Relaxed surfaces of Ca2Ti5O9 (P-1)

Miller indices refer to the conventional cell with roughly a = 5.3 Å, b = 11.7 Å, c = 6.2 Å, alpha = 97.6°, beta = 107.1°, gamma = 99.0°. A slab's termination, or an adsorbate's site, needn't be the most stable one. Unless it was free, the lattice is the bulk crystal's, which may come from another functional.

A (10-1) slab with CO added as an adsorbate (1 C, 8 Ca, 37 O and 20 Ti atoms), relaxed in r2SCAN+U with the first 19 atoms held:
66
Lattice="6.8614 0 0 -2.7757 11.4039 0 0 0 23.6136" pbc="T T F"
O 2.413 3.135 6.169
Ca 0.107 3.233 6.356
O 5.056 1.724 6.643
O 5.063 4.585 6.69
Ti 2.991 1.421 6.837
O 0.962 0.642 7.015
Ti 3.007 4.84 6.967
Ti 5.792 0.089 7.243
O 0.953 5.459 7.168
O 0.857 10.919 7.278
Ti -1.109 9.926 7.437
Ti -1.059 6.2 7.451
O 3.688 6.604 7.596
O -0.383 8.009 7.702
O 3.602 9.673 7.675
Ca 1.917 8.022 7.823
O 0.29 3.116 8.584
Ca 4.899 3.098 8.613
O 3.062 1.649 8.858
O 2.981 4.439 8.984
Ti 0.902 1.214 9.072
Ti 0.898 4.836 9.161
O 5.686 0.393 9.321
O -1.143 5.556 9.431
Ti 0.84 11.235 9.387
O -1.177 10.576 9.639
Ti 3.674 6.208 9.656
O 1.621 6.613 9.832
Ti 3.679 9.814 9.751
O 1.599 9.476 9.858
Ca -0.255 8.019 10.159
O 4.268 8.028 10.189
Ca 2.756 2.931 10.942
O 5.096 2.939 10.91
O 0.883 1.496 11.259
O 0.888 4.352 11.275
Ti 5.667 1.157 11.363
Ti 5.7 4.752 11.45
O 3.661 0.418 11.506
O 3.654 5.415 11.679
Ti -1.119 11.147 11.727
O 3.665 10.576 11.79
Ti 1.613 6.125 11.951
Ti 1.59 9.75 12.039
O -0.472 6.522 12.124
O -0.565 9.316 12.249
O 2.212 7.848 12.544
Ca 4.465 7.857 12.498
Ca 0.603 2.928 13.29
O 2.918 2.908 13.325
O 5.723 1.283 13.428
O 5.692 4.344 13.504
Ti 3.582 4.725 13.646
O 1.675 0.059 13.809
Ti 3.631 1.044 13.869
O 1.568 5.472 13.936
Ti 3.569 10.873 13.862
Ti -0.499 6.109 14.14
O 1.529 10.359 14.077
Ti -0.487 9.535 14.266
O 4.309 6.357 14.406
O 4.313 9.245 14.461
Ca 2.412 7.684 14.769
O 0.104 7.826 14.918
C 3.747 1.366 15.921
O 3.853 1.472 17.063

A (10-1) slab with CO added as an adsorbate (1 C, 8 Ca, 37 O and 20 Ti atoms), relaxed in r2SCAN+U with the first 19 atoms held:
66
Lattice="6.8614 0 0 -2.7757 11.4039 0 0 0 23.6136" pbc="T T F"
O 2.413 3.135 6.169
Ca 0.107 3.233 6.356
O 5.056 1.724 6.643
O 5.063 4.585 6.69
Ti 2.991 1.421 6.837
O 0.962 0.642 7.015
Ti 3.007 4.84 6.967
Ti 5.792 0.089 7.243
O 0.953 5.459 7.168
O 0.857 10.919 7.278
Ti -1.109 9.926 7.437
Ti -1.059 6.2 7.451
O 3.688 6.604 7.596
O -0.383 8.009 7.702
O 3.602 9.673 7.675
Ca 1.917 8.022 7.823
O 0.29 3.116 8.584
Ca 4.899 3.098 8.613
O 3.062 1.649 8.858
O 2.98 4.44 8.987
Ti 0.907 1.215 9.071
Ti 0.895 4.837 9.162
O 5.691 0.393 9.321
O -1.146 5.553 9.433
Ti 0.844 11.23 9.38
O -1.176 10.577 9.642
Ti 3.671 6.21 9.656
Ti 3.679 9.813 9.749
O 1.619 6.613 9.831
O 1.603 9.468 9.851
Ca -0.255 8.023 10.158
O 4.269 8.026 10.191
O 5.092 2.941 10.923
Ca 2.754 2.946 10.953
O 0.897 1.501 11.26
O 0.881 4.356 11.28
Ti 5.683 1.154 11.363
O 3.677 0.392 11.468
Ti 5.689 4.759 11.455
O 3.645 5.416 11.681
Ti -1.119 11.142 11.729
O 3.671 10.576 11.793
Ti 1.605 6.134 11.95
Ti 1.593 9.752 12.04
O -0.481 6.529 12.124
O -0.564 9.32 12.251
O 2.21 7.852 12.529
Ca 4.46 7.871 12.507
Ca 0.585 2.951 13.289
O 5.763 1.297 13.438
O 2.885 2.962 13.408
O 5.671 4.363 13.514
Ti 3.611 1.045 13.674
Ti 3.558 4.766 13.661
O 1.646 0.053 13.831
O 1.545 5.503 13.941
Ti 3.571 10.883 13.87
Ti -0.506 6.124 14.139
O 1.539 10.33 14.096
Ti -0.486 9.555 14.271
O 4.305 6.381 14.432
O 4.313 9.249 14.477
Ca 2.375 7.732 14.777
O 0.073 7.832 14.934
C 3.999 7.689 17.007
O 4.939 7.676 17.628

A (10-1) slab with CO added as an adsorbate (1 C, 8 Ca, 37 O and 20 Ti atoms), relaxed in r2SCAN+U with the first 19 atoms held:
66
Lattice="6.8614 0 0 -2.7757 11.4039 0 0 0 23.6136" pbc="T T F"
O 2.413 3.135 6.169
Ca 0.107 3.233 6.356
O 5.056 1.724 6.643
O 5.063 4.585 6.69
Ti 2.991 1.421 6.837
O 0.962 0.642 7.015
Ti 3.007 4.84 6.967
Ti 5.792 0.089 7.243
O 0.953 5.459 7.168
O 0.857 10.919 7.278
Ti -1.109 9.926 7.437
Ti -1.059 6.2 7.451
O 3.688 6.604 7.596
O -0.383 8.009 7.702
O 3.602 9.673 7.675
Ca 1.917 8.022 7.823
O 0.29 3.116 8.584
Ca 4.899 3.098 8.613
O 3.062 1.649 8.858
O 2.979 4.439 8.986
Ti 0.907 1.215 9.071
Ti 0.894 4.836 9.162
O 5.69 0.393 9.32
O -1.146 5.554 9.435
Ti 0.845 11.23 9.379
O -1.176 10.576 9.64
Ti 3.671 6.21 9.656
Ti 3.68 9.811 9.749
O 1.617 6.613 9.83
O 1.603 9.467 9.848
Ca -0.256 8.02 10.16
O 4.27 8.025 10.191
O 5.095 2.944 10.926
Ca 2.757 2.95 10.951
O 0.899 1.501 11.259
O 0.88 4.357 11.279
Ti 5.681 1.156 11.359
O 3.677 0.389 11.467
Ti 5.692 4.77 11.465
O 3.642 5.408 11.672
Ti -1.12 11.141 11.725
O 3.671 10.577 11.788
Ti 1.6 6.136 11.949
Ti 1.595 9.751 12.035
O -0.486 6.523 12.146
O -0.561 9.319 12.246
O 2.217 7.852 12.523
Ca 4.476 7.853 12.508
Ca 0.589 2.93 13.281
O 5.76 1.293 13.435
O 2.886 2.954 13.409
O 5.678 4.351 13.528
Ti 3.611 1.042 13.672
Ti 3.559 4.768 13.654
O 1.645 0.049 13.826
O 1.544 5.496 13.932
Ti 3.571 10.88 13.863
O 1.541 10.318 14.095
Ti -0.464 6.064 14.209
Ti -0.492 9.548 14.265
O 4.275 6.388 14.4
O 4.311 9.247 14.472
Ca 2.4 7.756 14.746
O 0.092 7.825 14.917
C -0.744 5.539 16.397
O -1.054 5.459 17.483

A (10-1) slab with CO added as an adsorbate (1 C, 8 Ca, 37 O and 20 Ti atoms), relaxed in r2SCAN+U with the first 19 atoms held:
66
Lattice="6.8614 0 0 -2.7757 11.4039 0 0 0 23.6136" pbc="T T F"
O 2.413 3.135 6.169
Ca 0.107 3.233 6.356
O 5.056 1.724 6.643
O 5.063 4.585 6.69
Ti 2.991 1.421 6.837
O 0.962 0.642 7.015
Ti 3.007 4.84 6.967
Ti 5.792 0.089 7.243
O 0.953 5.459 7.168
O 0.857 10.919 7.278
Ti -1.109 9.926 7.437
Ti -1.059 6.2 7.451
O 3.688 6.604 7.596
O -0.383 8.009 7.702
O 3.602 9.673 7.675
Ca 1.917 8.022 7.823
O 0.29 3.116 8.584
Ca 4.899 3.098 8.613
O 3.062 1.649 8.858
O 2.979 4.44 8.987
Ti 0.907 1.215 9.07
Ti 0.894 4.836 9.16
O 5.688 0.393 9.317
O -1.147 5.553 9.432
Ti 0.842 11.231 9.382
O -1.178 10.578 9.641
Ti 3.671 6.21 9.655
O 1.618 6.613 9.83
Ti 3.679 9.821 9.755
O 1.6 9.47 9.857
Ca -0.256 8.024 10.156
O 4.266 8.029 10.185
Ca 2.756 2.945 10.947
O 5.093 2.94 10.922
O 0.9 1.503 11.258
O 0.88 4.355 11.28
Ti 5.686 1.143 11.365
O 3.674 0.39 11.476
Ti 5.687 4.756 11.452
O 3.642 5.41 11.677
Ti -1.13 11.143 11.731
O 3.664 10.584 11.802
Ti 1.602 6.133 11.946
Ti 1.608 9.759 12.041
O -0.483 6.53 12.12
O -0.553 9.322 12.242
O 2.208 7.852 12.528
Ca 4.459 7.886 12.491
Ca 0.585 2.958 13.283
O 5.752 1.314 13.418
O 2.892 2.948 13.418
O 5.672 4.368 13.514
Ti 3.612 1.053 13.682
Ti 3.562 4.771 13.659
O 1.641 0.054 13.821
O 1.547 5.504 13.939
Ti 3.579 10.935 13.982
Ti -0.511 6.132 14.138
O 1.516 10.336 14.056
Ti -0.491 9.55 14.259
O 4.296 6.387 14.414
O 4.303 9.249 14.441
Ca 2.391 7.728 14.751
O 0.087 7.839 14.933
C 6.094 0.1 16.119
O 5.895 0.317 17.217

A (10-1) slab with CO added as an adsorbate (1 C, 8 Ca, 37 O and 20 Ti atoms), relaxed in r2SCAN+U with the first 19 atoms held:
66
Lattice="6.8614 0 0 -2.7757 11.4039 0 0 0 23.6136" pbc="T T F"
O 2.413 3.135 6.169
Ca 0.107 3.233 6.356
O 5.056 1.724 6.643
O 5.063 4.585 6.69
Ti 2.991 1.421 6.837
O 0.962 0.642 7.015
Ti 3.007 4.84 6.967
Ti 5.792 0.089 7.243
O 0.953 5.459 7.168
O 0.857 10.919 7.278
Ti -1.109 9.926 7.437
Ti -1.059 6.2 7.451
O 3.688 6.604 7.596
O -0.383 8.009 7.702
O 3.602 9.673 7.675
Ca 1.917 8.022 7.823
O 0.29 3.116 8.584
Ca 4.899 3.098 8.613
O 3.062 1.649 8.858
O 2.981 4.44 8.984
Ti 0.903 1.214 9.072
Ti 0.898 4.836 9.161
O 5.686 0.392 9.321
O -1.143 5.555 9.432
Ti 0.84 11.235 9.388
O -1.178 10.576 9.641
Ti 3.674 6.207 9.655
O 1.621 6.613 9.832
Ti 3.678 9.815 9.751
O 1.598 9.475 9.859
Ca -0.256 8.019 10.158
O 4.267 8.026 10.189
Ca 2.755 2.928 10.942
O 5.096 2.941 10.911
O 0.883 1.496 11.26
O 0.889 4.352 11.275
Ti 5.666 1.155 11.364
Ti 5.7 4.751 11.449
O 3.661 0.416 11.506
O 3.653 5.414 11.678
Ti -1.12 11.145 11.729
O 3.664 10.575 11.794
Ti 1.613 6.124 11.95
Ti 1.589 9.751 12.04
O -0.473 6.52 12.124
O -0.567 9.316 12.25
O 2.21 7.848 12.544
Ca 4.465 7.856 12.498
Ca 0.603 2.925 13.291
O 2.919 2.91 13.325
O 5.722 1.284 13.432
O 5.692 4.344 13.504
Ti 3.58 4.725 13.646
O 1.673 0.064 13.813
Ti 3.63 1.044 13.875
O 1.566 5.47 13.936
Ti 3.57 10.876 13.868
Ti -0.498 6.106 14.139
O 1.528 10.359 14.08
Ti -0.485 9.537 14.27
O 4.309 6.353 14.406
O 4.312 9.244 14.461
Ca 2.412 7.683 14.769
O 0.102 7.823 14.916
C 3.722 1.423 15.917
O 3.794 1.604 17.052

A (10-1) slab with H2O added as an adsorbate (8 Ca, 2 H, 37 O and 20 Ti atoms), relaxed in r2SCAN+U with the first 19 atoms held:
67
Lattice="6.8614 0 0 -2.7757 11.4039 0 0 0 23.6136" pbc="T T F"
O 2.413 3.135 6.169
Ca 0.107 3.233 6.356
O 5.056 1.724 6.643
O 5.063 4.585 6.69
Ti 2.991 1.421 6.837
O 0.962 0.642 7.015
Ti 3.007 4.84 6.967
Ti 5.792 0.089 7.243
O 0.953 5.459 7.168
O 0.857 10.919 7.278
Ti -1.109 9.926 7.437
Ti -1.059 6.2 7.451
O 3.688 6.604 7.596
O -0.383 8.009 7.702
O 3.602 9.673 7.675
Ca 1.917 8.022 7.823
O 0.29 3.116 8.584
Ca 4.899 3.098 8.613
O 3.062 1.649 8.858
O 2.979 4.439 8.987
Ti 0.909 1.215 9.074
Ti 0.896 4.835 9.16
O 5.693 0.392 9.321
O -1.147 5.553 9.431
Ti 0.847 11.232 9.382
Ti 3.67 6.21 9.653
Ti 3.68 9.815 9.75
O -1.173 10.578 9.652
O 1.617 6.613 9.829
O 1.603 9.469 9.851
Ca -0.255 8.026 10.155
O 4.269 8.026 10.186
O 5.094 2.942 10.926
Ca 2.76 2.936 10.962
O 0.898 1.5 11.269
O 0.879 4.356 11.277
Ti 5.68 1.149 11.368
Ti 5.684 4.763 11.449
O 3.675 0.405 11.463
O 3.64 5.413 11.674
Ti -1.116 11.145 11.741
O 3.677 10.567 11.794
Ti 1.6 6.135 11.947
Ti 1.592 9.758 12.039
O -0.484 6.53 12.123
O -0.563 9.322 12.261
O 2.206 7.853 12.526
Ca 4.457 7.87 12.494
Ca 0.56 2.957 13.261
O 5.772 1.279 13.432
O 2.862 2.962 13.458
O 5.659 4.366 13.505
Ti 3.621 1.008 13.718
Ti 3.551 4.776 13.654
O 1.637 0.038 13.877
O 1.538 5.511 13.937
Ti 3.559 10.865 13.875
Ti -0.516 6.124 14.143
O 1.536 10.301 14.101
Ti -0.499 9.518 14.282
O 4.293 6.383 14.418
O 4.307 9.228 14.469
Ca 2.389 7.735 14.759
O 0.086 7.818 14.954
H 2.781 2.431 15.517
H 2.172 1.044 15.707
O 2.962 1.567 15.922

A (10-1) slab with H2O added as an adsorbate (8 Ca, 2 H, 37 O and 20 Ti atoms), relaxed in r2SCAN+U with the first 19 atoms held:
67
Lattice="6.8614 0 0 -2.7757 11.4039 0 0 0 23.6136" pbc="T T F"
O 2.413 3.135 6.169
Ca 0.107 3.233 6.356
O 5.056 1.724 6.643
O 5.063 4.585 6.69
Ti 2.991 1.421 6.837
O 0.962 0.642 7.015
Ti 3.007 4.84 6.967
Ti 5.792 0.089 7.243
O 0.953 5.459 7.168
O 0.857 10.919 7.278
Ti -1.109 9.926 7.437
Ti -1.059 6.2 7.451
O 3.688 6.604 7.596
O -0.383 8.009 7.702
O 3.602 9.673 7.675
Ca 1.917 8.022 7.823
O 0.29 3.116 8.584
Ca 4.899 3.098 8.613
O 3.062 1.649 8.858
O 2.98 4.437 8.991
Ti 0.907 1.216 9.068
Ti 0.896 4.835 9.163
O 5.688 0.397 9.315
O -1.146 5.549 9.43
Ti 0.841 11.231 9.386
O -1.177 10.575 9.629
Ti 3.673 6.211 9.653
Ti 3.68 9.811 9.744
O 1.621 6.612 9.826
O 1.604 9.472 9.845
Ca -0.25 8.026 10.153
O 4.274 8.025 10.18
O 5.085 2.948 10.929
Ca 2.755 2.938 10.963
Ti 5.677 1.153 11.349
O 0.896 1.501 11.25
O 0.884 4.354 11.289
O 3.673 0.393 11.507
Ti 5.69 4.771 11.457
O 3.645 5.405 11.682
Ti -1.124 11.134 11.717
O 3.676 10.559 11.778
Ti 1.609 6.144 11.946
Ti 1.602 9.748 12.034
O -0.472 6.541 12.114
O -0.543 9.318 12.234
O 2.233 7.852 12.503
Ca 4.482 7.905 12.496
Ca 0.507 2.932 13.276
O 5.768 1.281 13.393
O 2.835 3.022 13.485
O 5.664 4.403 13.516
Ti 3.579 4.906 13.686
O 1.653 0.038 13.779
Ti 3.679 0.912 13.825
O 1.564 5.544 13.942
Ti 3.582 10.876 13.865
Ti -0.462 6.154 14.143
O 1.606 10.192 14.139
Ti -0.471 9.569 14.268
O 4.317 6.46 14.416
H 2.905 2.746 14.507
O 4.343 9.255 14.464
Ca 2.387 7.853 14.754
O 0.09 7.839 14.939
O 3.398 1.968 15.601
H 2.915 1.712 16.388

A (10-1) slab with H2O added as an adsorbate (8 Ca, 2 H, 37 O and 20 Ti atoms), relaxed in r2SCAN+U with the first 19 atoms held:
67
Lattice="6.8614 0 0 -2.7757 11.4039 0 0 0 23.6136" pbc="T T F"
O 2.413 3.135 6.169
Ca 0.107 3.233 6.356
O 5.056 1.724 6.643
O 5.063 4.585 6.69
Ti 2.991 1.421 6.837
O 0.962 0.642 7.015
Ti 3.007 4.84 6.967
Ti 5.792 0.089 7.243
O 0.953 5.459 7.168
O 0.857 10.919 7.278
Ti -1.109 9.926 7.437
Ti -1.059 6.2 7.451
O 3.688 6.604 7.596
O -0.383 8.009 7.702
O 3.602 9.673 7.675
Ca 1.917 8.022 7.823
O 0.29 3.116 8.584
Ca 4.899 3.098 8.613
O 3.062 1.649 8.858
O 2.981 4.441 8.989
Ti 0.906 1.215 9.071
Ti 0.897 4.837 9.162
O 5.689 0.393 9.319
O -1.145 5.554 9.433
Ti 0.843 11.229 9.379
O -1.177 10.576 9.641
Ti 3.673 6.212 9.656
Ti 3.678 9.812 9.75
O 1.621 6.613 9.832
O 1.601 9.467 9.85
Ca -0.257 8.021 10.161
O 4.268 8.026 10.197
Ca 2.754 2.94 10.948
O 5.091 2.943 10.921
O 0.896 1.501 11.259
O 0.886 4.355 11.276
Ti 5.68 1.154 11.36
O 3.673 0.391 11.467
Ti 5.696 4.757 11.45
O 3.655 5.426 11.691
Ti -1.123 11.14 11.727
O 3.664 10.583 11.786
Ti 1.611 6.136 11.954
Ti 1.59 9.748 12.04
O -0.476 6.525 12.121
O -0.569 9.319 12.249
O 2.209 7.849 12.539
Ca 4.458 7.851 12.517
Ca 0.591 2.943 13.281
O 5.756 1.298 13.434
O 2.894 2.956 13.404
O 5.679 4.358 13.51
Ti 3.609 1.033 13.674
Ti 3.558 4.757 13.659
O 1.639 0.055 13.827
O 1.552 5.471 13.934
Ti 3.57 10.887 13.863
Ti -0.467 6.101 14.133
O 1.537 10.315 14.104
Ti -0.511 9.547 14.27
O 4.302 9.245 14.443
O 4.324 6.352 14.478
Ca 2.347 7.838 14.818
O 0.057 7.827 14.916
H 4.026 6.682 16.071
O 3.482 7.065 16.827
H 3.261 6.333 17.407

A (10-1) slab (8 Ca, 36 O and 20 Ti atoms), relaxed in r2SCAN+U with the first 19 atoms held:
64
Lattice="6.8614 0 0 -2.7757 11.4039 0 0 0 23.6136" pbc="T T F"
O 2.413 3.135 6.169
Ca 0.107 3.233 6.356
O 5.056 1.724 6.643
O 5.063 4.585 6.69
Ti 2.991 1.421 6.837
O 0.962 0.642 7.015
Ti 3.007 4.84 6.967
Ti 5.792 0.089 7.243
O 0.953 5.459 7.168
O 0.857 10.919 7.278
Ti -1.109 9.926 7.437
Ti -1.059 6.2 7.451
O 3.688 6.604 7.596
O -0.383 8.009 7.702
O 3.602 9.673 7.675
Ca 1.917 8.022 7.823
O 0.29 3.116 8.584
Ca 4.899 3.098 8.613
O 3.062 1.649 8.858
O 2.98 4.44 8.987
Ti 0.908 1.215 9.071
Ti 0.895 4.836 9.162
O 5.69 0.394 9.32
O -1.145 5.554 9.433
Ti 0.845 11.23 9.38
O -1.175 10.576 9.642
Ti 3.671 6.21 9.655
Ti 3.679 9.814 9.748
O 1.62 6.613 9.831
O 1.603 9.469 9.852
Ca -0.254 8.024 10.158
O 4.269 8.027 10.189
O 5.092 2.943 10.922
Ca 2.754 2.945 10.955
O 0.898 1.5 11.261
O 0.881 4.356 11.279
Ti 5.683 1.155 11.362
O 3.676 0.392 11.469
Ti 5.69 4.759 11.456
O 3.647 5.418 11.68
Ti -1.12 11.141 11.73
O 3.669 10.578 11.789
Ti 1.604 6.133 11.951
Ti 1.593 9.755 12.042
O -0.479 6.529 12.125
O -0.563 9.319 12.252
O 2.21 7.852 12.531
Ca 4.463 7.863 12.499
Ca 0.586 2.951 13.29
O 5.76 1.297 13.437
O 2.887 2.957 13.409
O 5.672 4.365 13.516
Ti 3.608 1.04 13.673
Ti 3.557 4.768 13.662
O 1.642 0.049 13.831
O 1.545 5.499 13.94
Ti 3.571 10.883 13.866
Ti -0.506 6.125 14.145
O 1.538 10.325 14.102
Ti -0.495 9.544 14.274
O 4.296 6.383 14.423
O 4.307 9.245 14.468
Ca 2.395 7.746 14.757
O 0.087 7.83 14.941
